Relaxed structures from a DFT study of interstitial N in HfZrO4 (P-1)

They can include metastable forms and reference structures, such as a clean host or a free molecule. Learned potentials proposed many of the starting structures, and made any amorphous part.

A periodic cell (Hf24NO96Zr24, charge +3), relaxed in r2SCAN:
145
Lattice="4.2063 -10.4216 -5.2528 -4.2767 -10.3946 5.2606 -6.9153 -0.0147 -10.4522" pbc="T T T"
Zr -3.658 -10.709 -14.164
O -2.424 -9.114 -13.027
O -4.315 -11.302 -12.242
O -4.309 -6.067 -12.248
Zr -0.957 -10.27 -11.882
Hf -3.147 -7.591 -11.553
Hf -3.174 -12.828 -11.532
O -4.884 -13.882 -11.265
O -4.842 -8.683 -11.282
O -6.784 -16.905 -10.591
O -6.714 -11.712 -10.554
O -1.589 -11.687 -10.552
O -6.694 -6.485 -10.558
O -6.689 -1.282 -10.557
O -2.067 -9.146 -10.356
O -3.886 -6.946 -9.674
O -3.895 -12.191 -9.617
Hf -6.037 -18.411 -9.481
Hf -5.638 -13.232 -9.366
Hf -5.595 -8.025 -9.396
Hf -0.488 -8.024 -9.366
Hf -5.585 -2.805 -9.362
O -3.933 -17.529 -9.194
Zr -7.921 -15.786 -8.909
Zr -7.851 -10.646 -8.939
Zr -2.722 -10.634 -8.916
Zr -7.821 -5.42 -8.917
Zr -2.705 -5.424 -8.942
Zr -2.619 -15.652 -8.839
O -4.482 -14.844 -8.717
O -4.449 -9.544 -8.658
O 0.676 -9.542 -8.67
O -4.425 -4.308 -8.639
O -6.319 -16.986 -7.972
O -1.131 -11.773 -7.951
O -1.138 -6.562 -7.964
O -6.264 -11.76 -7.941
O -6.244 -6.576 -7.948
O -6.191 -1.34 -7.93
O -6.757 -14.245 -7.722
O -1.61 -14.245 -7.718
O -6.748 -9.057 -7.737
O -1.632 -9.054 -7.731
O -6.735 -3.848 -7.693
O -8.571 -11.27 -7.012
O -3.422 -11.256 -6.995
O 1.698 -11.288 -7.04
O -3.453 -6.086 -7.023
O -3.387 -16.366 -6.914
O -8.557 -6.122 -6.919
Zr -0.045 -10.198 -6.756
Zr -5.189 -15.388 -6.721
Zr -5.147 -10.194 -6.748
Zr -5.15 -4.97 -6.731
Hf -7.347 -7.66 -6.41
Hf -2.293 -18.014 -6.307
Hf -7.4 -12.784 -6.304
Hf -2.259 -12.777 -6.286
Hf -2.254 -7.588 -6.317
O -4.003 -13.838 -6.065
O 1.113 -8.647 -6.068
O -4.01 -19.119 -5.991
O -9.105 -13.851 -5.985
O -4.016 -8.632 -6.032
O -3.95 -3.448 -6.029
O -9.115 -8.647 -5.856
O -0.708 -16.898 -5.35
O -5.842 -16.89 -5.341
O -5.796 -11.697 -5.319
O -0.684 -11.688 -5.331
O -6.025 -6.473 -5.282
O -0.69 -6.473 -5.34
O -6.315 -14.323 -5.098
O -1.176 -14.335 -5.122
O -6.334 -9.131 -5.083
O -1.174 -9.123 -5.114
O -6.233 -3.876 -5.075
O -1.161 -3.905 -5.12
O -2.985 -1.694 -4.452
O -3.028 -17.385 -4.402
O -3.003 -12.157 -4.407
O 2.112 -12.187 -4.423
O -8.176 -12.021 -4.411
O 2.156 -6.969 -4.436
O -3.027 -6.914 -4.425
Hf -4.702 -13.26 -4.143
Hf 0.377 -13.232 -4.136
Hf -4.69 -8.022 -4.118
Hf 0.404 -8.016 -4.139
Hf -4.647 -2.781 -4.116
Zr -1.849 -15.834 -3.733
Zr -6.78 -10.723 -3.693
Zr -1.803 -10.624 -3.704
Zr -1.795 -5.415 -3.707
O -3.585 -14.761 -3.44
O 1.569 -14.746 -3.421
O -3.535 -9.527 -3.427
O 1.579 -9.542 -3.443
O -3.538 -4.323 -3.413
O -8.49 -9.08 -3.31
N -7.822 -7.99 -3.085
O -0.278 -16.951 -2.74
O -5.332 -11.795 -2.713
O -0.222 -11.764 -2.721
O -5.362 -6.566 -2.712
O -0.209 -6.547 -2.728
O -0.76 -19.443 -2.511
O -0.752 -14.253 -2.508
O -5.886 -14.248 -2.478
O -5.79 -9.111 -2.469
O -0.718 -9.043 -2.496
O -0.715 -3.829 -2.495
O -2.594 -16.462 -1.802
O -2.519 -11.274 -1.784
O -7.691 -11.248 -1.837
O -2.511 -6.079 -1.785
Zr -4.319 -15.369 -1.496
Zr 0.832 -15.374 -1.54
Zr -4.218 -10.17 -1.467
Zr 0.847 -10.188 -1.517
Zr -4.212 -4.991 -1.472
Zr 0.867 -4.963 -1.504
Hf -1.49 -17.981 -1.149
Hf -6.508 -12.787 -1.06
Hf -1.378 -12.801 -1.083
Hf -1.338 -7.585 -1.073
Hf -1.346 -2.381 -1.083
O -3.107 -13.863 -0.791
O -3.05 -8.659 -0.769
O -3.053 -3.466 -0.778
O -4.94 -11.664 -0.091
O -0.438 -19.575 0.075
O -0.287 -14.336 0.112
O -5.388 -9.101 0.139
O -0.251 -9.128 0.111
O -0.237 -3.914 0.135
O -2.139 -12.126 0.814
O -2.094 -6.917 0.836
Hf -3.864 -13.188 1.102
Hf -3.826 -7.983 1.111
Zr -6.065 -10.581 1.55
O -2.698 -14.701 1.828
O -2.634 -9.476 1.856
O -4.473 -11.722 2.529
Zr -3.389 -10.189 3.706

A periodic cell (Hf12NO48Zr12, charge +3), relaxed in r2SCAN:
73
Lattice="-6.0065 5.1987 -5.2178 -6.0416 -5.2094 -5.2139 -3.3502 0.0228 10.493" pbc="T T T"
O -8.582 -0.863 -7.015
Zr -10.285 0.236 -6.736
Hf -7.434 -2.379 -6.346
Hf -7.359 2.772 -6.31
O -9.079 1.723 -6
O -10.938 -1.292 -5.321
O -6.293 -4.001 -5.116
O -11.415 1.247 -5.071
O -6.29 1.275 -5.091
O -8.179 -1.743 -4.437
O -8.13 3.462 -4.418
Hf -9.88 -2.803 -4.085
Hf -9.835 2.372 -4.134
Zr -7.028 -0.21 -3.784
Zr -12.063 -0.257 -3.662
O -8.658 0.882 -3.393
O -4.968 -1.007 -3.165
O -10.453 -1.366 -2.679
O -5.368 3.953 -2.73
O -5.835 -3.637 -2.493
O -10.928 1.339 -2.47
O -5.675 1.422 -2.481
O -7.439 -0.89 -1.842
O -2.461 -0.87 -1.821
O -7.667 4.317 -1.76
O -12.728 -0.859 -1.699
Zr -9.342 0.189 -1.475
Zr -14.432 0.204 -1.434
Zr -4.239 0.223 -1.383
Hf -6.451 2.824 -1.07
Hf -6.589 -2.484 -0.92
O -8.139 1.677 -0.757
O -3.068 1.711 -0.812
O -8.259 -3.491 -0.719
O -4.932 -1.311 -0.157
O -10.018 -1.285 -0.068
O -10.504 1.282 0.135
O -5.378 1.267 0.172
O -7.204 3.442 0.845
O -12.337 -1.798 0.933
O -7.248 -1.756 0.903
Hf -8.885 2.322 1.133
Hf -8.977 -2.789 1.177
Zr -0.996 -0.233 1.524
Zr -11.158 -0.199 1.568
Zr -6.049 -0.21 1.575
O -12.891 0.936 1.835
O -2.663 0.901 1.845
O -7.792 -4.34 1.864
O -7.764 0.835 1.878
O -9.623 -1.35 2.541
O -4.446 -1.365 2.508
O -9.446 3.813 2.578
O -10.075 -3.856 2.794
O -4.966 1.345 2.788
O -10.074 1.35 2.773
O -6.74 -0.901 3.497
Zr -3.392 0.204 3.74
Zr -8.464 0.2 3.817
Hf -5.525 -2.426 4.079
Hf -5.569 2.792 4.203
O -7.246 -3.449 4.519
O -7.322 1.793 4.477
O -9.262 -1.362 5.089
O -4.073 -1.331 5.192
O -9.141 3.916 5.173
O -4.476 1.263 5.407
O -6.52 -1.374 6.098
Hf -8.159 -2.923 6.294
N -7.474 -0.341 6.279
Hf -8.111 2.535 6.326
Zr -4.836 -0.202 6.872
O -6.85 0.714 6.922

A periodic cell (Hf24NO96Zr24, atomic moments summing to 0.7 μB), relaxed in r2SCAN:
145
Lattice="4.2063 -10.4216 -5.2528 -4.2767 -10.3946 5.2606 -6.9153 -0.0147 -10.4522" pbc="T T T"
Zr -3.612 -10.688 -14.21
O -2.526 -9.082 -12.972
O -4.37 -11.369 -12.337
O -4.165 -5.894 -12.202
Zr -0.923 -10.205 -11.99
N -5.153 -8.282 -11.984
Hf -3.164 -12.812 -11.562
Hf -3.112 -7.581 -11.582
O -4.878 -13.896 -11.26
O -4.597 -9.12 -11.018
O -6.737 -16.907 -10.557
O -6.751 -11.712 -10.573
O -1.594 -11.704 -10.588
O -6.688 -1.297 -10.574
O -6.677 -6.497 -10.545
O -2.005 -9.138 -10.346
O -3.927 -12.124 -9.674
O -3.931 -6.982 -9.701
O -3.933 -17.369 -9.64
Hf -5.656 -18.452 -9.361
Hf -5.627 -13.225 -9.37
Hf -0.469 -8.036 -9.38
Hf -5.593 -2.824 -9.366
Hf -5.645 -8.029 -9.269
Zr -2.713 -5.457 -8.957
Zr -7.86 -15.827 -8.916
Zr -2.734 -15.844 -8.936
Zr -7.849 -10.647 -8.933
Zr -2.71 -10.632 -8.938
Zr -7.832 -5.434 -8.926
O -4.455 -14.738 -8.661
O 0.693 -9.555 -8.679
O -4.438 -4.357 -8.672
O -4.418 -9.498 -8.575
O -6.257 -11.75 -7.958
O -1.135 -11.775 -7.975
O -1.122 -6.577 -7.969
O -6.224 -1.37 -7.951
O -6.259 -16.99 -7.945
O -6.246 -6.579 -7.924
O -1.631 -14.269 -7.735
O -6.745 -14.23 -7.729
O -6.758 -9.055 -7.696
O -1.61 -9.067 -7.729
O -6.733 -3.862 -7.713
O -3.451 -16.489 -7.015
O -8.561 -11.279 -7.009
O -3.434 -11.3 -7.019
O 1.704 -11.298 -7.039
O -8.55 -6.085 -7
O -3.435 -6.112 -7.043
Zr -0.026 -10.197 -6.755
Zr -5.185 -15.387 -6.739
Zr -5.16 -10.196 -6.714
Zr -5.147 -4.986 -6.732
Hf -2.282 -18.008 -6.312
Hf -7.399 -12.793 -6.299
Hf -2.268 -12.814 -6.319
Hf -7.394 -7.596 -6.273
Hf -2.248 -7.61 -6.313
O 1.15 -8.652 -6.067
O -3.994 -19.081 -6.029
O -3.992 -13.884 -6.026
O -9.144 -13.82 -6.018
O -9.108 -8.674 -6.004
O -3.967 -8.68 -6.004
O -3.953 -3.474 -6.034
O -0.701 -11.704 -5.354
O -5.842 -16.88 -5.318
O -0.704 -16.905 -5.342
O -5.831 -11.698 -5.321
O -5.816 -6.483 -5.319
O -0.673 -6.506 -5.341
O -1.176 -14.351 -5.119
O -6.321 -14.338 -5.097
O -6.295 -9.133 -5.087
O -1.161 -9.143 -5.131
O -6.277 -3.926 -5.099
O -1.15 -3.943 -5.122
O 2.131 -12.216 -4.458
O -3.025 -17.359 -4.409
O -3.027 -12.168 -4.419
O -8.149 -12.148 -4.388
O -3 -6.951 -4.414
O 2.154 -6.987 -4.391
O -2.981 -1.751 -4.417
Hf 0.395 -13.247 -4.162
Hf -4.748 -13.237 -4.124
Hf -4.724 -8.021 -4.121
Hf 0.421 -8.047 -4.135
Hf -4.704 -2.818 -4.131
Zr -1.837 -15.842 -3.698
Zr -6.956 -10.633 -3.678
Zr -1.846 -10.638 -3.728
Zr -1.798 -5.441 -3.703
O 1.496 -9.699 -3.587
O 1.555 -14.761 -3.447
O -3.575 -14.748 -3.417
O -3.575 -9.552 -3.429
O -8.689 -9.533 -3.397
O -3.534 -4.34 -3.429
O -0.252 -16.978 -2.728
O -5.374 -11.774 -2.706
O -0.264 -11.793 -2.74
O -5.354 -6.562 -2.707
O -0.211 -6.572 -2.723
O -0.756 -19.464 -2.494
O -5.888 -14.267 -2.48
O -0.744 -14.272 -2.495
O -5.858 -9.051 -2.468
O -0.792 -9.083 -2.532
O -0.7 -3.86 -2.502
O -2.555 -16.482 -1.768
O -7.675 -11.28 -1.757
O -2.549 -11.293 -1.79
O -2.516 -6.093 -1.784
Zr 0.79 -10.265 -1.608
Zr -4.302 -15.402 -1.5
Zr 0.839 -15.398 -1.514
Zr -4.268 -10.185 -1.495
Zr -4.252 -4.993 -1.509
Zr 0.911 -4.981 -1.515
Hf -1.392 -18.004 -1.072
Hf -6.507 -12.797 -1.06
Hf -1.399 -12.818 -1.082
Hf -1.323 -7.606 -1.086
Hf -1.339 -2.405 -1.097
O -3.112 -13.878 -0.792
O -3.059 -8.675 -0.792
O -3.065 -3.475 -0.81
O -4.94 -11.687 -0.09
O -0.307 -19.545 0.115
O -0.286 -14.331 0.12
O -5.39 -9.124 0.141
O -0.21 -9.119 0.117
O -0.242 -3.932 0.114
O -2.139 -12.151 0.823
O -2.088 -6.951 0.819
Hf -3.86 -13.224 1.109
Hf -3.819 -8.012 1.104
Zr -6.062 -10.622 1.548
O -2.69 -14.744 1.798
O -2.654 -9.527 1.809
O -4.479 -11.758 2.522
Zr -3.383 -10.176 3.729

A periodic cell (Hf12NO48Zr12, atomic moments summing to 0.8 μB), relaxed in r2SCAN:
73
Lattice="-6.0065 5.1987 -5.2178 -6.0416 -5.2094 -5.2139 -3.3502 0.0228 10.493" pbc="T T T"
O -8.41 -0.709 -6.956
Zr -10.235 0.219 -6.698
Hf -7.337 -2.372 -6.319
Hf -7.351 2.812 -6.301
O -9.087 1.761 -5.999
O -10.916 -1.27 -5.276
O -6.221 -3.93 -5.075
O -11.395 1.274 -5.062
O -6.278 1.273 -5.108
O -8.161 -1.792 -4.444
O -8.12 3.499 -4.412
Hf -9.824 2.393 -4.111
Hf -9.873 -2.816 -4.017
Zr -12.062 -0.214 -3.654
Zr -6.961 -0.239 -3.72
O -8.676 0.857 -3.416
O -10.473 -1.377 -2.666
O -5.372 -1.381 -2.725
O -5.312 3.835 -2.698
O -5.827 -3.863 -2.452
O -5.899 1.319 -2.512
O -10.951 1.349 -2.45
O -2.567 -0.984 -1.887
O -7.669 -0.916 -1.796
O -7.622 4.297 -1.76
O -12.764 -0.863 -1.72
Zr -4.313 0.135 -1.583
Zr -9.363 0.226 -1.467
Zr -14.505 0.222 -1.442
N -3.346 2.133 -1.356
Hf -6.421 2.8 -1.058
Hf -6.496 -2.416 -1.048
O -8.149 1.718 -0.763
O -8.192 -3.49 -0.725
O -2.736 1.188 -0.537
O -10.035 -1.276 -0.059
O -4.94 -1.292 -0.094
O -5.323 1.282 0.149
O -10.487 1.286 0.159
O -7.242 -1.735 0.845
O -7.187 3.459 0.847
O -12.347 -1.758 0.914
Hf -8.953 -2.819 1.144
Hf -8.913 2.396 1.129
Zr -11.156 -0.194 1.578
Zr -6.038 -0.225 1.551
Zr -0.895 -0.216 1.551
O -12.898 0.875 1.847
O -7.751 0.881 1.839
O -7.783 -4.327 1.852
O -2.592 0.935 1.923
O -4.444 -1.348 2.523
O -9.561 -1.358 2.553
O -9.546 3.868 2.551
O -10.104 -3.845 2.789
O -10.044 1.392 2.765
O -4.946 1.355 2.785
O -6.749 -0.86 3.472
Zr -8.481 0.244 3.761
Zr -3.341 0.217 3.759
Hf -5.584 -2.384 4.169
Hf -5.575 2.822 4.21
O -7.297 -3.451 4.448
O -7.306 1.775 4.463
O -3.999 -1.285 5.153
O -9.148 -1.249 5.171
O -9.133 3.937 5.178
O -4.482 1.283 5.382
O -6.324 -1.753 6.042
Hf -8.043 -2.812 6.36
Hf -8.047 2.385 6.377
Zr -5.142 -0.242 6.768
O -6.923 0.791 6.98

A periodic cell (Hf24NO96Zr24, charge +2, atomic moments summing to 0.8 μB), relaxed in r2SCAN:
145
Lattice="4.2063 -10.4216 -5.2528 -4.2767 -10.3946 5.2606 -6.9153 -0.0147 -10.4522" pbc="T T T"
Zr -3.581 -10.652 -14.178
O -2.493 -9.067 -12.963
O -4.293 -11.307 -12.262
O -4.294 -6.104 -12.256
Zr -0.927 -10.208 -11.986
Hf -3.153 -12.825 -11.556
Hf -3.12 -7.608 -11.541
O -4.88 -13.892 -11.264
O -4.826 -8.684 -11.241
O -6.738 -16.894 -10.552
O -6.718 -11.695 -10.564
O -1.58 -11.715 -10.575
O -6.701 -6.508 -10.577
O -6.67 -1.296 -10.556
O -2.031 -9.148 -10.351
O -3.913 -12.155 -9.659
O -3.909 -17.373 -9.647
O -3.876 -6.943 -9.632
Hf -5.64 -13.217 -9.368
Hf -5.612 -8.013 -9.365
Hf -0.465 -8.031 -9.4
Hf -5.605 -2.839 -9.357
Hf -5.649 -18.434 -9.349
Zr -2.718 -10.651 -8.953
Zr -7.836 -5.449 -8.957
Zr -7.852 -15.836 -8.917
Zr -2.775 -15.803 -8.925
Zr -7.842 -10.61 -8.924
Zr -2.683 -5.434 -8.928
O 0.686 -9.549 -8.676
O -4.473 -14.727 -8.641
O -4.429 -9.52 -8.638
O -4.415 -4.351 -8.637
O -1.125 -11.766 -7.961
O -6.256 -6.557 -7.955
O -1.112 -6.583 -7.96
O -6.267 -16.966 -7.936
O -6.259 -11.756 -7.949
O -6.201 -1.368 -7.943
O -6.77 -14.252 -7.704
O -1.624 -14.25 -7.74
O -1.619 -9.058 -7.735
O -6.748 -9.048 -7.722
O -6.736 -3.858 -7.727
O -3.456 -16.473 -7.004
O -8.565 -11.29 -6.997
O -3.436 -11.286 -7.034
O 1.716 -11.269 -7.022
O -8.574 -6.08 -7.025
O -3.409 -6.111 -6.927
Zr -5.167 -10.202 -6.76
Zr -0.012 -10.197 -6.764
Zr -5.188 -15.382 -6.714
Zr -5.151 -4.979 -6.749
Hf -2.221 -7.661 -6.371
Hf -2.289 -17.993 -6.307
Hf -7.403 -12.802 -6.295
Hf -2.262 -12.792 -6.322
Hf -7.447 -7.588 -6.346
O 1.144 -8.651 -6.051
O -3.988 -19.083 -6.034
O -9.111 -13.891 -5.989
O -3.971 -13.862 -6.007
O -9.129 -8.653 -6.014
O -3.956 -3.459 -6.035
O -3.995 -8.666 -5.936
O -0.704 -16.899 -5.359
O -5.836 -16.889 -5.313
O -5.834 -11.688 -5.323
O -0.665 -11.702 -5.339
O -5.837 -6.496 -5.339
O -0.811 -6.476 -5.316
O -6.295 -14.335 -5.075
O -1.176 -14.333 -5.117
O -6.387 -9.165 -5.124
O -1.162 -9.145 -5.109
O -6.27 -3.939 -5.105
O -1.11 -3.892 -5.099
O -3.03 -17.348 -4.425
O -8.15 -12.178 -4.382
O 2.136 -12.166 -4.431
O -3.036 -12.045 -4.43
O 2.123 -6.931 -4.442
O -2.967 -1.766 -4.393
Hf 0.43 -13.26 -4.16
Hf -5.026 -7.996 -4.201
Hf -4.724 -13.211 -4.122
Hf 0.445 -8.033 -4.135
O -3.005 -7.118 -4.128
Hf -4.706 -2.814 -4.132
Zr -1.84 -15.829 -3.702
Zr -6.995 -10.678 -3.677
Zr -1.668 -10.709 -3.711
Zr -1.715 -5.284 -3.634
O 1.556 -14.766 -3.46
O -3.551 -4.405 -3.479
O -3.563 -14.715 -3.405
O -8.682 -9.534 -3.399
O 1.619 -9.535 -3.447
O -3.332 -9.181 -3.376
N -2.669 -7.992 -3.131
O -0.269 -16.968 -2.725
O -0.2 -11.802 -2.732
O -5.336 -11.737 -2.705
O -5.393 -6.561 -2.724
O -0.216 -6.574 -2.738
O -0.767 -19.46 -2.491
O -0.745 -14.261 -2.496
O -5.871 -14.245 -2.456
O -5.789 -9.077 -2.522
O -0.624 -9.131 -2.473
O -0.69 -3.842 -2.499
O -2.581 -16.487 -1.783
O -7.658 -11.277 -1.752
O -2.556 -11.276 -1.849
O -2.449 -5.931 -1.696
Zr -4.29 -15.381 -1.489
Zr 0.827 -15.383 -1.518
Zr 0.916 -10.182 -1.486
Zr -4.252 -4.974 -1.494
Zr 0.907 -5.004 -1.498
Zr -4.293 -10.226 -1.422
Hf -1.39 -17.993 -1.077
Hf -1.372 -12.796 -1.082
Hf -1.39 -7.609 -1.116
Hf -1.331 -2.371 -1.065
Hf -6.515 -12.801 -1.044
O -3.089 -13.861 -0.785
O -3.078 -3.416 -0.83
O -3.074 -8.73 -0.742
O -4.932 -11.665 -0.072
O -0.303 -19.528 0.127
O -0.294 -14.315 0.122
O -5.414 -9.125 0.136
O -0.254 -9.116 0.124
O -0.249 -3.927 0.109
O -2.126 -12.104 0.793
O -2.107 -6.966 0.811
Hf -3.8 -13.192 1.119
Hf -3.83 -8.013 1.124
Zr -6.066 -10.615 1.57
O -2.674 -14.724 1.828
O -2.662 -9.52 1.837
O -4.477 -11.755 2.537
Zr -3.386 -10.178 3.741

A periodic cell (Hf12NO48Zr12, charge +2, atomic moments summing to 0.8 μB), relaxed in r2SCAN:
73
Lattice="-6.0065 5.1987 -5.2178 -6.0416 -5.2094 -5.2139 -3.3502 0.0228 10.493" pbc="T T T"
O -8.53 -0.82 -7.047
Zr -10.305 0.171 -6.649
Hf -7.388 -2.38 -6.302
Hf -7.384 2.789 -6.295
O -9.106 1.742 -6.074
O -10.914 -1.261 -5.288
O -6.205 -3.881 -5.117
O -11.394 1.284 -5.058
O -6.259 1.29 -5.101
O -8.102 -1.699 -4.413
O -8.113 3.481 -4.411
Hf -9.821 -2.788 -4.082
Hf -4.834 -2.568 -4.069
Hf -9.837 2.423 -4.121
Zr -6.978 -0.135 -3.68
Zr -12.052 -0.207 -3.632
O -8.679 0.915 -3.404
O -10.466 -1.323 -2.673
O -5.376 -1.251 -2.674
O -5.268 3.912 -2.726
O -5.729 -3.782 -2.481
O -5.822 1.413 -2.474
O -10.958 1.406 -2.427
O -12.834 -0.967 -1.802
O -7.663 -0.86 -1.771
O -2.511 -0.858 -1.78
O -7.587 4.355 -1.803
Zr -14.591 0.105 -1.503
Zr -9.367 0.243 -1.471
Zr -4.229 0.265 -1.472
Hf -6.461 2.838 -1.057
Hf -6.473 -2.346 -1.029
O -8.158 1.761 -0.763
O -3.043 1.783 -0.784
O -8.136 -3.474 -0.727
O -9.997 -1.267 -0.061
O -4.898 -1.252 -0.078
N -12.945 0.51 0.237
O -10.448 1.303 0.181
O -5.352 1.314 0.162
O -7.218 -1.696 0.839
O -7.218 3.532 0.809
O -12.263 -1.813 0.934
Hf -8.907 -2.828 1.145
Hf -8.886 2.405 1.135
Zr -0.89 -0.204 1.51
O -12.915 0.929 1.547
Zr -11.005 -0.283 1.566
Zr -6.015 -0.195 1.558
O -2.572 0.943 1.831
O -7.734 -4.255 1.948
O -7.723 0.918 1.874
O -4.406 -1.311 2.538
O -9.575 3.858 2.55
O -9.532 -1.368 2.567
O -10.102 -3.847 2.789
O -10.057 1.352 2.779
O -4.9 1.374 2.778
O -6.762 -0.943 3.47
Zr -3.298 0.27 3.741
Zr -8.448 0.268 3.772
Hf -5.435 -2.288 4.176
Hf -5.551 2.817 4.194
O -7.255 1.732 4.503
O -7.129 -3.602 4.634
O -9.136 -1.234 5.173
O -3.981 -1.24 5.157
O -9.153 3.914 5.172
O -4.434 1.296 5.382
O -6.363 -1.704 6.068
Hf -8.018 2.422 6.381
Zr -5.168 -0.17 6.793
O -6.891 0.886 7.091

A periodic cell (Hf12NO48Zr12, charge +3), relaxed in HSE06:
73
Lattice="-6.0065 5.1987 -5.2178 -6.0416 -5.2094 -5.2139 -3.3502 0.0228 10.493" pbc="T T T"
O -8.531 -0.883 -7.147
Zr -10.311 0.133 -6.599
Hf -7.399 -2.431 -6.298
Hf -7.424 2.842 -6.302
O -9.103 1.671 -6.073
O -10.937 -1.284 -5.279
O -6.306 -3.932 -5.091
O -11.409 1.246 -5.063
O -6.301 1.247 -5.075
O -8.154 -1.717 -4.446
O -8.148 3.468 -4.414
Hf -9.839 -2.842 -4.111
Hf -4.886 2.298 -4.08
Hf -9.864 2.396 -4.102
Zr -7.032 -0.221 -3.663
Zr -12.06 -0.222 -3.624
O -8.7 0.886 -3.361
O -10.472 -1.366 -2.672
O -5.418 -1.301 -2.717
O -5.308 3.855 -2.711
O -5.646 -3.861 -2.505
O -5.888 1.343 -2.474
O -10.982 1.338 -2.417
O -12.794 -0.921 -1.759
O -7.721 -0.911 -1.771
O -2.576 -0.861 -1.81
O -7.632 4.324 -1.79
Zr -9.395 0.229 -1.46
Zr -4.275 0.224 -1.499
Zr -14.51 0.216 -1.446
Hf -6.482 -2.397 -1.07
Hf -6.497 2.803 -1.04
O -8.189 -3.514 -0.755
O -8.205 1.738 -0.752
O -3.077 1.734 -0.792
O -4.928 -1.286 -0.11
O -10.131 -1.31 0.014
O -5.381 1.261 0.138
O -10.488 1.267 0.211
N -13.189 -0.17 0.61
O -7.222 -1.742 0.836
O -12.561 -1.231 0.817
O -7.196 3.476 0.839
Hf -8.902 -2.883 1.126
Hf -8.911 2.462 1.137
O -12.903 0.706 1.441
Zr -6.055 -0.225 1.537
Zr -0.943 -0.225 1.53
Zr -10.753 -0.176 1.731
O -2.601 0.897 1.845
O -7.781 -4.375 1.866
O -7.775 0.886 1.884
O -4.473 -1.351 2.516
O -9.438 -1.373 2.611
O -9.613 3.882 2.561
O -4.923 1.343 2.733
O -10.1 -3.845 2.769
O -10.021 1.367 2.83
O -6.691 -0.782 3.523
Zr -3.349 0.195 3.733
Zr -8.361 0.282 3.824
Hf -5.505 2.763 4.073
Hf -5.599 -2.381 4.184
O -7.396 -3.327 4.383
O -7.261 1.819 4.585
O -4.03 -1.254 5.165
O -9.183 -1.223 5.177
O -9.216 3.905 5.179
O -4.507 1.298 5.362
O -6.342 -1.775 6.139
Hf -8.177 -2.612 6.286
Zr -5.164 -0.184 6.8
O -6.871 0.989 7.094

A periodic cell (Hf12NO48Zr12, charge +2, net moment 1 μB), relaxed in HSE06:
73
Lattice="-6.0065 5.1987 -5.2178 -6.0416 -5.2094 -5.2139 -3.3502 0.0228 10.493" pbc="T T T"
O -8.55 -0.902 -7.04
Zr -10.266 0.214 -6.705
Hf -7.402 -2.457 -6.291
Hf -7.411 2.867 -6.307
O -9.094 1.731 -6.007
O -10.935 -1.271 -5.3
O -6.207 1.282 -5.157
O -6.281 -3.962 -5.102
O -11.389 1.273 -5.054
O -8.116 -1.741 -4.397
O -8.119 3.499 -4.413
Hf -9.825 -2.814 -4.104
Hf -9.836 2.392 -4.095
Hf -4.748 2.418 -4.054
Zr -12.048 -0.234 -3.659
Zr -6.927 -0.235 -3.688
O -8.611 0.896 -3.39
O -10.444 -1.342 -2.68
O -5.337 -1.342 -2.735
O -5.348 3.849 -2.697
O -5.834 -3.854 -2.459
O -5.843 1.353 -2.486
O -10.92 1.308 -2.443
O -12.806 -0.966 -1.768
O -7.625 -0.881 -1.78
O -2.542 -0.841 -1.82
O -7.662 4.317 -1.788
Zr -14.512 0.2 -1.474
Zr -9.312 0.223 -1.492
Zr -4.259 0.22 -1.518
Hf -11.469 -2.322 -1.067
Hf -6.477 2.83 -1.052
Hf -6.453 -2.395 -1.049
O -3.074 1.718 -0.764
O -8.164 -3.468 -0.743
O -8.182 1.729 -0.739
O -4.907 -1.251 -0.09
O -10.022 -1.245 -0.073
O -10.5 1.259 0.148
O -5.387 1.274 0.138
O -12.396 -1.766 0.773
O -7.206 3.475 0.837
O -7.198 -1.691 0.929
Hf -8.932 2.422 1.135
Hf -8.9 -2.836 1.152
Zr -11.267 -0.247 1.528
Zr -0.915 -0.203 1.536
Zr -6.014 -0.146 1.5
O -12.958 0.804 1.823
O -2.625 0.879 1.847
O -7.742 -4.344 1.865
O -7.797 0.879 1.93
O -9.621 -1.332 2.53
O -4.591 -1.348 2.549
O -9.584 3.873 2.545
O -10.182 1.376 2.745
O -10.061 -3.857 2.78
O -4.93 1.358 2.759
O -6.758 -0.673 3.749
Zr -8.817 0.198 3.657
Zr -3.33 0.235 3.75
Hf -5.519 -2.516 4.238
O -7.327 -3.424 4.416
O -7.088 1.382 4.479
N -6.481 0.199 4.747
O -9.184 -1.262 5.14
O -4.011 -1.264 5.138
O -9.119 3.916 5.162
O -4.393 1.336 5.386
O -6.259 -1.876 6.163
Hf -8.059 -2.804 6.366
Zr -5.193 -0.192 6.744
O -6.861 0.966 7.125
